Relaxed surfaces of Ga2Zn2O5 (P63/mmc)

Miller indices refer to the conventional cell with roughly a = 3.2 Å, c = 22.4 Å. A slab's termination, or an adsorbate's site, needn't be the most stable one. Unless it was free, the lattice is the bulk crystal's, which may come from another functional.

A (10-10) slab (12 Ga, 30 O and 12 Zn atoms), relaxed in r2SCAN with the first 18 atoms held:
54
Lattice="3.1773 0 0 0 22.4103 0 0 0 21.2776" pbc="T T F"
O 1.589 12.155 9.722
Zn 1.589 14.121 9.722
O 1.589 16.808 9.722
Zn 1.589 19.494 9.722
O 1.589 21.46 9.722
Ga 0 0 10.639
O 0 3.602 10.639
Ga 0 5.603 10.639
O 0 7.603 10.639
Ga 0 11.205 10.639
O 0 14.807 10.639
Ga 0 16.808 10.639
O 0 18.808 10.639
O 1.589 0.95 11.556
Zn 1.589 2.916 11.556
O 1.589 5.603 11.556
Zn 1.589 8.289 11.556
O 1.589 10.255 11.556
O 0 16.808 6.936
O 0 11.943 7.176
Zn 0 13.858 7.208
Zn 0 19.758 7.208
O 0 21.673 7.176
O 1.589 3.769 7.639
O 1.589 7.436 7.639
Ga 1.589 5.603 7.849
O 1.589 14.662 7.802
Ga 1.589 16.808 7.759
O 1.589 18.953 7.802
Ga 1.589 0.005 8.077
Ga 1.589 11.2 8.077
Zn 0 3.109 8.627
Zn 0 8.096 8.627
O 0 5.603 8.824
O 0 1.092 8.908
O 0 10.113 8.908
O 0 12.297 12.369
O 0 21.318 12.369
O 0 16.808 12.454
Zn 0 14.315 12.651
Zn 0 19.301 12.651
Ga 1.589 11.21 13.2
Ga 1.589 22.405 13.2
Ga 1.589 16.808 13.429
O 1.589 3.457 13.476
Ga 1.589 5.603 13.518
O 1.589 7.748 13.476
O 1.589 14.974 13.639
O 1.589 18.641 13.639
O 0 0.737 14.102
Zn 0 2.653 14.069
Zn 0 8.553 14.069
O 0 10.468 14.102
O 0 5.603 14.341

A (10-10) slab (12 Ga, 30 O and 12 Zn atoms), relaxed in r2SCAN with the first 31 atoms held:
54
Lattice="3.1773 0 0 0 22.4103 0 0 0 21.2776" pbc="T T F"
O 0 16.808 5.686
O 0 11.943 5.926
O 0 21.673 5.926
Zn 0 13.858 5.958
Zn 0 19.758 5.958
O 1.589 3.769 6.389
O 1.589 7.436 6.389
Ga 1.589 16.808 6.509
Ga 1.589 5.603 6.599
O 1.589 14.662 6.552
O 1.589 18.953 6.552
Ga 1.589 0.005 6.827
Ga 1.589 11.2 6.827
Zn 0 3.109 7.377
Zn 0 8.096 7.377
O 0 5.603 7.574
O 0 1.092 7.658
O 0 10.113 7.658
O 1.589 12.155 8.472
Zn 1.589 14.121 8.472
O 1.589 16.808 8.472
Zn 1.589 19.494 8.472
O 1.589 21.46 8.472
Ga 0 0 9.389
O 0 3.602 9.389
Ga 0 5.603 9.389
O 0 7.603 9.389
Ga 0 11.205 9.389
O 0 14.807 9.389
Ga 0 16.808 9.389
O 0 18.808 9.389
O 1.589 0.971 10.23
O 1.589 10.234 10.23
Zn 1.589 2.981 10.266
Zn 1.589 8.224 10.266
O 1.589 5.603 10.407
O 0 12.279 11.105
O 0 21.337 11.105
O 0 16.808 11.203
Zn 0 14.307 11.397
Zn 0 19.308 11.397
Ga 1.589 0.036 11.905
Ga 1.589 11.169 11.905
O 1.589 3.474 12.214
O 1.589 7.731 12.214
Ga 1.589 16.808 12.174
Ga 1.589 5.603 12.35
O 1.589 14.971 12.381
O 1.589 18.644 12.381
O 0 0.77 12.808
Zn 0 2.68 12.812
Zn 0 8.525 12.812
O 0 10.435 12.808
O 0 5.603 13.183

A (10-10) slab with F added as an adsorbate (1 F, 24 Ga, 60 O and 24 Zn atoms, net moment 1 μB), relaxed in r2SCAN with the first 62 atoms held:
109
Lattice="6.3545 0 0 0 22.4103 0 0 0 21.2776" pbc="T T F"
O 0 16.808 5.686
O 3.177 16.808 5.686
O 0 11.943 5.926
O 3.177 11.943 5.926
O 0 21.673 5.926
O 3.177 21.673 5.926
Zn 0 13.858 5.958
Zn 3.177 13.858 5.958
Zn 0 19.758 5.958
Zn 3.177 19.758 5.958
O 1.589 3.769 6.389
O 4.766 3.769 6.389
O 1.589 7.436 6.389
O 4.766 7.436 6.389
Ga 1.589 16.808 6.509
Ga 4.766 16.808 6.509
Ga 1.589 5.603 6.599
Ga 4.766 5.603 6.599
O 1.589 14.662 6.552
O 4.766 14.662 6.552
O 1.589 18.953 6.552
O 4.766 18.953 6.552
Ga 1.589 0.005 6.827
Ga 4.766 0.005 6.827
Ga 1.589 11.2 6.827
Ga 4.766 11.2 6.827
Zn 0 3.109 7.377
Zn 3.177 3.109 7.377
Zn 0 8.096 7.377
Zn 3.177 8.096 7.377
O 0 5.603 7.574
O 3.177 5.603 7.574
O 0 1.092 7.658
O 3.177 1.092 7.658
O 0 10.113 7.658
O 3.177 10.113 7.658
O 1.589 12.155 8.472
O 4.766 12.155 8.472
Zn 1.589 14.121 8.472
Zn 4.766 14.121 8.472
O 1.589 16.808 8.472
O 4.766 16.808 8.472
Zn 1.589 19.494 8.472
Zn 4.766 19.494 8.472
O 1.589 21.46 8.472
O 4.766 21.46 8.472
Ga 0 0 9.389
Ga 3.177 0 9.389
O 0 3.602 9.389
O 3.177 3.602 9.389
Ga 0 5.603 9.389
Ga 3.177 5.603 9.389
O 0 7.603 9.389
O 3.177 7.603 9.389
Ga 0 11.205 9.389
Ga 3.177 11.205 9.389
O 0 14.807 9.389
O 3.177 14.807 9.389
Ga 0 16.808 9.389
Ga 3.177 16.808 9.389
O 0 18.808 9.389
O 3.177 18.808 9.389
O 1.589 0.976 10.224
O 4.766 0.976 10.224
O 1.589 10.229 10.225
O 4.766 10.229 10.225
Zn 1.589 2.983 10.266
Zn 4.766 2.983 10.266
Zn 1.589 8.222 10.268
Zn 4.766 8.222 10.268
O 1.589 5.602 10.407
O 4.766 5.602 10.407
O 0 12.268 11.089
O 3.178 12.271 11.089
O 0 21.348 11.09
O 3.178 21.345 11.09
O 0.001 16.804 11.164
O 3.178 16.806 11.297
Zn 0.001 14.288 11.356
Zn 3.178 14.312 11.354
Zn 0.001 19.329 11.356
Zn 3.179 19.304 11.353
Ga 1.59 0.044 11.9
Ga 4.765 0.044 11.9
Ga 1.59 11.165 11.9
Ga 4.764 11.165 11.899
O 1.589 3.475 12.213
O 4.766 3.475 12.213
O 1.588 7.729 12.217
O 4.766 7.729 12.217
O 1.597 14.907 12.292
O 4.759 14.907 12.292
Ga 1.474 16.807 12.311
Ga 4.883 16.807 12.311
O 1.597 18.707 12.289
O 4.76 18.707 12.289
Ga 1.588 5.602 12.35
Ga 4.766 5.602 12.35
O 0 0.774 12.801
O 3.177 0.774 12.803
Zn 0 2.686 12.816
Zn 3.177 2.686 12.817
Zn 0 8.527 12.815
Zn 3.177 8.523 12.814
O 0 10.437 12.802
O 3.177 10.434 12.802
O 0 5.593 13.183
O 3.177 5.595 13.182
F 0.001 16.809 13.642

A (10-10) slab with F added as an adsorbate (1 F, 24 Ga, 60 O and 24 Zn atoms, net moment 0.8 μB), relaxed in r2SCAN with the first 62 atoms held:
109
Lattice="6.3545 0 0 0 22.4103 0 0 0 21.2776" pbc="T T F"
O 0 16.808 5.686
O 3.177 16.808 5.686
O 0 11.943 5.926
O 3.177 11.943 5.926
O 0 21.673 5.926
O 3.177 21.673 5.926
Zn 0 13.858 5.958
Zn 3.177 13.858 5.958
Zn 0 19.758 5.958
Zn 3.177 19.758 5.958
O 1.589 3.769 6.389
O 4.766 3.769 6.389
O 1.589 7.436 6.389
O 4.766 7.436 6.389
Ga 1.589 16.808 6.509
Ga 4.766 16.808 6.509
Ga 1.589 5.603 6.599
Ga 4.766 5.603 6.599
O 1.589 14.662 6.552
O 4.766 14.662 6.552
O 1.589 18.953 6.552
O 4.766 18.953 6.552
Ga 1.589 0.005 6.827
Ga 4.766 0.005 6.827
Ga 1.589 11.2 6.827
Ga 4.766 11.2 6.827
Zn 0 3.109 7.377
Zn 3.177 3.109 7.377
Zn 0 8.096 7.377
Zn 3.177 8.096 7.377
O 0 5.603 7.574
O 3.177 5.603 7.574
O 0 1.092 7.658
O 3.177 1.092 7.658
O 0 10.113 7.658
O 3.177 10.113 7.658
O 1.589 12.155 8.472
O 4.766 12.155 8.472
Zn 1.589 14.121 8.472
Zn 4.766 14.121 8.472
O 1.589 16.808 8.472
O 4.766 16.808 8.472
Zn 1.589 19.494 8.472
Zn 4.766 19.494 8.472
O 1.589 21.46 8.472
O 4.766 21.46 8.472
Ga 0 0 9.389
Ga 3.177 0 9.389
O 0 3.602 9.389
O 3.177 3.602 9.389
Ga 0 5.603 9.389
Ga 3.177 5.603 9.389
O 0 7.603 9.389
O 3.177 7.603 9.389
Ga 0 11.205 9.389
Ga 3.177 11.205 9.389
O 0 14.807 9.389
O 3.177 14.807 9.389
Ga 0 16.808 9.389
Ga 3.177 16.808 9.389
O 0 18.808 9.389
O 3.177 18.808 9.389
O 1.58 0.98 10.232
O 4.76 0.994 10.207
Zn 1.588 8.253 10.246
O 1.579 10.214 10.176
O 4.757 10.19 10.199
Zn 1.591 3.006 10.277
Zn 4.761 2.986 10.273
O 1.587 5.528 10.374
O 4.762 5.653 10.429
Zn 4.773 8.179 10.376
O 0.228 12.299 11.036
O 3.344 21.316 11.043
O 3.312 12.234 11.129
O 0.06 16.815 11.203
O 3.238 16.81 11.201
O 0.053 21.374 11.171
Zn 0.068 14.233 11.389
Zn 3.24 14.226 11.394
Zn 0.05 19.327 11.403
Zn 3.238 19.345 11.391
Ga 4.677 0.069 11.885
Ga 4.511 10.918 11.95
Ga 1.41 11.033 11.907
Ga 1.385 0.185 11.958
O 1.344 7.611 12.041
O 1.588 3.505 12.217
O 4.551 3.546 12.196
Ga 1.65 16.806 12.156
Ga 4.824 16.798 12.157
Ga 1.476 5.648 12.293
O 4.833 14.954 12.343
Ga 4.688 5.685 12.362
O 4.728 7.768 12.372
O 1.656 14.963 12.354
O 1.648 18.65 12.362
O 4.82 18.639 12.377
O 2.932 10.198 12.716
O 3.011 0.701 12.827
O 6.172 0.987 12.757
Zn 3.093 2.579 12.823
O 6.133 10.402 12.761
Zn 6.238 3.015 12.862
Zn 2.909 8.176 13.141
O 6.267 5.316 13.171
O 3.067 5.907 13.174
Zn 0.005 8.487 13.174
F 1.433 8.414 14.496

A (10-10) slab with F added as an adsorbate (1 F, 24 Ga, 60 O and 24 Zn atoms, net moment 0.9 μB), relaxed in r2SCAN with the first 62 atoms held:
109
Lattice="6.3545 0 0 0 22.4103 0 0 0 21.2776" pbc="T T F"
O 0 16.808 5.686
O 3.177 16.808 5.686
O 0 11.943 5.926
O 3.177 11.943 5.926
O 0 21.673 5.926
O 3.177 21.673 5.926
Zn 0 13.858 5.958
Zn 3.177 13.858 5.958
Zn 0 19.758 5.958
Zn 3.177 19.758 5.958
O 1.589 3.769 6.389
O 4.766 3.769 6.389
O 1.589 7.436 6.389
O 4.766 7.436 6.389
Ga 1.589 16.808 6.509
Ga 4.766 16.808 6.509
Ga 1.589 5.603 6.599
Ga 4.766 5.603 6.599
O 1.589 14.662 6.552
O 4.766 14.662 6.552
O 1.589 18.953 6.552
O 4.766 18.953 6.552
Ga 1.589 0.005 6.827
Ga 4.766 0.005 6.827
Ga 1.589 11.2 6.827
Ga 4.766 11.2 6.827
Zn 0 3.109 7.377
Zn 3.177 3.109 7.377
Zn 0 8.096 7.377
Zn 3.177 8.096 7.377
O 0 5.603 7.574
O 3.177 5.603 7.574
O 0 1.092 7.658
O 3.177 1.092 7.658
O 0 10.113 7.658
O 3.177 10.113 7.658
O 1.589 12.155 8.472
O 4.766 12.155 8.472
Zn 1.589 14.121 8.472
Zn 4.766 14.121 8.472
O 1.589 16.808 8.472
O 4.766 16.808 8.472
Zn 1.589 19.494 8.472
Zn 4.766 19.494 8.472
O 1.589 21.46 8.472
O 4.766 21.46 8.472
Ga 0 0 9.389
Ga 3.177 0 9.389
O 0 3.602 9.389
O 3.177 3.602 9.389
Ga 0 5.603 9.389
Ga 3.177 5.603 9.389
O 0 7.603 9.389
O 3.177 7.603 9.389
Ga 0 11.205 9.389
Ga 3.177 11.205 9.389
O 0 14.807 9.389
O 3.177 14.807 9.389
Ga 0 16.808 9.389
Ga 3.177 16.808 9.389
O 0 18.808 9.389
O 3.177 18.808 9.389
O 1.589 0.968 10.223
O 4.766 0.97 10.221
O 4.767 10.185 10.17
Zn 1.589 2.98 10.26
Zn 4.766 2.979 10.259
Zn 4.766 8.227 10.271
Zn 1.589 8.297 10.257
O 1.588 10.281 10.28
O 1.589 5.576 10.397
O 4.766 5.579 10.395
O 3.29 12.278 11.031
O 6.237 12.281 11.029
O 3.181 21.344 11.1
O 6.35 21.346 11.107
O 3.192 16.894 11.2
O 6.338 16.894 11.2
Zn 3.194 19.338 11.387
Zn 6.336 19.336 11.388
Zn 0.023 14.197 11.456
Zn 3.152 14.196 11.458
Ga 4.767 11.145 11.85
Ga 1.586 0.061 11.911
Ga 4.769 0.062 11.909
Ga 1.594 11.23 12.067
Ga 1.588 16.884 12.132
O 1.6 3.447 12.192
O 4.757 3.449 12.193
O 4.773 7.624 12.212
O 1.585 7.655 12.206
Ga 4.765 16.816 12.166
Ga 1.589 5.602 12.333
Ga 4.768 5.587 12.339
O 4.764 14.978 12.337
O 1.587 15.066 12.28
O 1.588 18.715 12.369
O 4.765 18.672 12.405
O 3.233 10.349 12.73
O 6.303 10.361 12.733
O 0.001 0.796 12.802
O 3.178 0.771 12.813
Zn 0.002 2.727 12.835
Zn 3.178 2.688 12.835
Zn 3.186 8.486 12.773
Zn 6.35 8.503 12.772
O 0.004 5.472 13.179
O 3.176 5.515 13.181
F 1.594 12.63 13.179

A (10-10) slab with F added as an adsorbate (1 F, 24 Ga, 60 O and 24 Zn atoms, net moment 1 μB), relaxed in HSE06+D4 with the first 62 atoms held:
109
Lattice="6.3545 0 0 0 22.4103 0 0 0 21.2776" pbc="T T F"
O 0 16.808 5.686
O 3.177 16.808 5.686
O 0 11.943 5.926
O 3.177 11.943 5.926
O 0 21.673 5.926
O 3.177 21.673 5.926
Zn 0 13.858 5.958
Zn 3.177 13.858 5.958
Zn 0 19.758 5.958
Zn 3.177 19.758 5.958
O 1.589 3.769 6.389
O 4.766 3.769 6.389
O 1.589 7.436 6.389
O 4.766 7.436 6.389
Ga 1.589 16.808 6.509
Ga 4.766 16.808 6.509
Ga 1.589 5.603 6.599
Ga 4.766 5.603 6.599
O 1.589 14.662 6.552
O 4.766 14.662 6.552
O 1.589 18.953 6.552
O 4.766 18.953 6.552
Ga 1.589 0.005 6.827
Ga 4.766 0.005 6.827
Ga 1.589 11.2 6.827
Ga 4.766 11.2 6.827
Zn 0 3.109 7.377
Zn 3.177 3.109 7.377
Zn 0 8.096 7.377
Zn 3.177 8.096 7.377
O 0 5.603 7.574
O 3.177 5.603 7.574
O 0 1.092 7.658
O 3.177 1.092 7.658
O 0 10.113 7.658
O 3.177 10.113 7.658
O 1.589 12.155 8.472
O 4.766 12.155 8.472
Zn 1.589 14.121 8.472
Zn 4.766 14.121 8.472
O 1.589 16.808 8.472
O 4.766 16.808 8.472
Zn 1.589 19.494 8.472
Zn 4.766 19.494 8.472
O 1.589 21.46 8.472
O 4.766 21.46 8.472
Ga 0 0 9.389
Ga 3.177 0 9.389
O 0 3.602 9.389
O 3.177 3.602 9.389
Ga 0 5.603 9.389
Ga 3.177 5.603 9.389
O 0 7.603 9.389
O 3.177 7.603 9.389
Ga 0 11.205 9.389
Ga 3.177 11.205 9.389
O 0 14.807 9.389
O 3.177 14.807 9.389
Ga 0 16.808 9.389
Ga 3.177 16.808 9.389
O 0 18.808 9.389
O 3.177 18.808 9.389
O 1.585 0.979 10.209
O 4.76 0.972 10.213
Zn 1.589 2.982 10.248
Zn 4.766 2.978 10.247
Zn 1.589 8.227 10.247
Zn 4.766 8.223 10.248
O 1.595 10.232 10.213
O 4.769 10.226 10.209
O 1.589 5.602 10.388
O 4.766 5.603 10.388
O 0.005 12.251 11.081
O 3.198 12.256 11.086
O 3.152 21.359 11.086
O 6.345 21.364 11.081
O 3.176 16.808 11.163
Zn 0.068 14.269 11.34
Zn 3.226 14.296 11.335
O 0.001 16.81 11.311
Zn 3.127 19.318 11.335
Zn 6.281 19.346 11.339
Ga 1.589 0.063 11.879
Ga 4.763 0.054 11.884
Ga 4.77 11.142 11.879
Ga 1.596 11.151 11.884
O 1.59 3.475 12.192
O 4.768 3.476 12.19
O 1.59 7.729 12.19
O 4.768 7.73 12.192
O 4.86 15.027 12.236
O 1.49 18.587 12.236
Ga 1.59 5.602 12.318
Ga 4.767 5.603 12.318
O 1.627 14.864 12.298
Ga 1.734 16.711 12.334
Ga 4.619 16.901 12.333
O 4.725 18.749 12.299
O 0.002 0.785 12.778
O 3.18 0.787 12.778
Zn 0.001 2.698 12.802
Zn 3.18 2.7 12.802
Zn 0.002 8.507 12.802
Zn 3.178 8.505 12.802
O 0.005 10.42 12.778
O 3.181 10.418 12.779
O 0.001 5.601 13.143
O 3.179 5.6 13.143
F 3.175 16.808 13.672

A (10-10) slab with F added as an adsorbate (1 F, 24 Ga, 60 O and 24 Zn atoms, net moment 1 μB), relaxed in HSE06+D4 with the first 62 atoms held:
109
Lattice="6.3545 0 0 0 22.4103 0 0 0 21.2776" pbc="T T F"
O 0 16.808 5.686
O 3.177 16.808 5.686
O 0 11.943 5.926
O 3.177 11.943 5.926
O 0 21.673 5.926
O 3.177 21.673 5.926
Zn 0 13.858 5.958
Zn 3.177 13.858 5.958
Zn 0 19.758 5.958
Zn 3.177 19.758 5.958
O 1.589 3.769 6.389
O 4.766 3.769 6.389
O 1.589 7.436 6.389
O 4.766 7.436 6.389
Ga 1.589 16.808 6.509
Ga 4.766 16.808 6.509
Ga 1.589 5.603 6.599
Ga 4.766 5.603 6.599
O 1.589 14.662 6.552
O 4.766 14.662 6.552
O 1.589 18.953 6.552
O 4.766 18.953 6.552
Ga 1.589 0.005 6.827
Ga 4.766 0.005 6.827
Ga 1.589 11.2 6.827
Ga 4.766 11.2 6.827
Zn 0 3.109 7.377
Zn 3.177 3.109 7.377
Zn 0 8.096 7.377
Zn 3.177 8.096 7.377
O 0 5.603 7.574
O 3.177 5.603 7.574
O 0 1.092 7.658
O 3.177 1.092 7.658
O 0 10.113 7.658
O 3.177 10.113 7.658
O 1.589 12.155 8.472
O 4.766 12.155 8.472
Zn 1.589 14.121 8.472
Zn 4.766 14.121 8.472
O 1.589 16.808 8.472
O 4.766 16.808 8.472
Zn 1.589 19.494 8.472
Zn 4.766 19.494 8.472
O 1.589 21.46 8.472
O 4.766 21.46 8.472
Ga 0 0 9.389
Ga 3.177 0 9.389
O 0 3.602 9.389
O 3.177 3.602 9.389
Ga 0 5.603 9.389
Ga 3.177 5.603 9.389
O 0 7.603 9.389
O 3.177 7.603 9.389
Ga 0 11.205 9.389
Ga 3.177 11.205 9.389
O 0 14.807 9.389
O 3.177 14.807 9.389
Ga 0 16.808 9.389
Ga 3.177 16.808 9.389
O 0 18.808 9.389
O 3.177 18.808 9.389
O 1.584 0.974 10.21
O 4.758 0.972 10.212
Zn 1.589 2.982 10.247
Zn 4.766 2.98 10.246
Zn 1.589 8.227 10.246
Zn 4.766 8.221 10.248
O 1.591 10.224 10.21
O 4.768 10.213 10.203
O 1.589 5.598 10.389
O 4.766 5.6 10.389
O 3.196 12.227 11.08
O 6.346 12.228 11.079
O 3.147 21.351 11.091
O 6.329 21.359 11.082
O 3.14 16.879 11.165
Zn 3.224 14.237 11.342
Zn 6.347 14.251 11.34
O 0.11 16.926 11.304
Zn 3.175 19.309 11.31
Zn 6.22 19.341 11.311
Ga 1.598 0.065 11.88
Ga 4.772 0.062 11.884
Ga 1.589 11.14 11.881
Ga 4.767 11.125 11.874
O 1.595 3.467 12.189
O 4.774 3.467 12.187
O 1.591 7.714 12.192
O 4.767 7.716 12.196
O 4.798 14.995 12.232
Ga 1.591 5.603 12.319
Ga 4.769 5.603 12.32
O 1.596 14.764 12.262
Ga 1.715 16.591 12.31
Ga 4.652 16.838 12.279
O 1.491 18.661 12.273
O 4.717 18.707 12.326
O 0.015 0.781 12.778
O 3.191 0.786 12.778
Zn 0.007 2.7 12.805
Zn 3.185 2.706 12.806
Zn 0.002 8.496 12.802
Zn 3.177 8.499 12.802
O 0.001 10.406 12.779
O 3.175 10.407 12.779
O 0.003 5.586 13.146
O 3.18 5.581 13.145
F 3.048 16.796 13.649

A (10-10) slab (24 Ga, 60 O and 24 Zn atoms), relaxed in HSE06+D4 with the first 62 atoms held:
108
Lattice="6.3545 0 0 0 22.4103 0 0 0 21.2776" pbc="T T F"
O 0 16.808 5.686
O 3.177 16.808 5.686
O 0 11.943 5.926
O 3.177 11.943 5.926
O 0 21.673 5.926
O 3.177 21.673 5.926
Zn 0 13.858 5.958
Zn 3.177 13.858 5.958
Zn 0 19.758 5.958
Zn 3.177 19.758 5.958
O 1.589 3.769 6.389
O 4.766 3.769 6.389
O 1.589 7.436 6.389
O 4.766 7.436 6.389
Ga 1.589 16.808 6.509
Ga 4.766 16.808 6.509
Ga 1.589 5.603 6.599
Ga 4.766 5.603 6.599
O 1.589 14.662 6.552
O 4.766 14.662 6.552
O 1.589 18.953 6.552
O 4.766 18.953 6.552
Ga 1.589 0.005 6.827
Ga 4.766 0.005 6.827
Ga 1.589 11.2 6.827
Ga 4.766 11.2 6.827
Zn 0 3.109 7.377
Zn 3.177 3.109 7.377
Zn 0 8.096 7.377
Zn 3.177 8.096 7.377
O 0 5.603 7.574
O 3.177 5.603 7.574
O 0 1.092 7.658
O 3.177 1.092 7.658
O 0 10.113 7.658
O 3.177 10.113 7.658
O 1.589 12.155 8.472
O 4.766 12.155 8.472
Zn 1.589 14.121 8.472
Zn 4.766 14.121 8.472
O 1.589 16.808 8.472
O 4.766 16.808 8.472
Zn 1.589 19.494 8.472
Zn 4.766 19.494 8.472
O 1.589 21.46 8.472
O 4.766 21.46 8.472
Ga 0 0 9.389
Ga 3.177 0 9.389
O 0 3.602 9.389
O 3.177 3.602 9.389
Ga 0 5.603 9.389
Ga 3.177 5.603 9.389
O 0 7.603 9.389
O 3.177 7.603 9.389
Ga 0 11.205 9.389
Ga 3.177 11.205 9.389
O 0 14.807 9.389
O 3.177 14.807 9.389
Ga 0 16.808 9.389
Ga 3.177 16.808 9.389
O 0 18.808 9.389
O 3.177 18.808 9.389
O 1.589 0.97 10.214
O 4.766 0.97 10.214
O 1.589 10.235 10.214
O 4.766 10.235 10.214
Zn 1.589 2.98 10.25
Zn 4.766 2.98 10.25
Zn 1.589 8.225 10.25
Zn 4.766 8.225 10.25
O 1.589 5.603 10.39
O 4.766 5.603 10.39
O 0 12.27 11.094
O 3.177 12.27 11.094
O 0 21.345 11.094
O 3.177 21.345 11.094
O 0 16.808 11.194
O 3.177 16.808 11.194
Zn 0 14.304 11.385
Zn 3.177 14.304 11.385
Zn 0 19.311 11.385
Zn 3.177 19.311 11.385
Ga 1.589 0.043 11.881
Ga 4.766 0.043 11.881
Ga 1.589 11.162 11.881
Ga 4.766 11.162 11.881
Ga 1.589 16.808 12.149
Ga 4.766 16.808 12.149
O 1.589 3.473 12.193
O 4.766 3.473 12.193
O 1.589 7.733 12.193
O 4.766 7.733 12.193
Ga 1.589 5.603 12.32
Ga 4.766 5.603 12.32
O 1.589 14.978 12.361
O 4.766 14.978 12.361
O 1.589 18.638 12.361
O 4.766 18.638 12.361
O 0 0.776 12.778
O 3.177 0.776 12.778
Zn 0 2.688 12.797
Zn 3.177 2.688 12.797
Zn 0 8.518 12.797
Zn 3.177 8.518 12.797
O 0 10.429 12.778
O 3.177 10.429 12.778
O 0 5.603 13.144
O 3.177 5.603 13.144
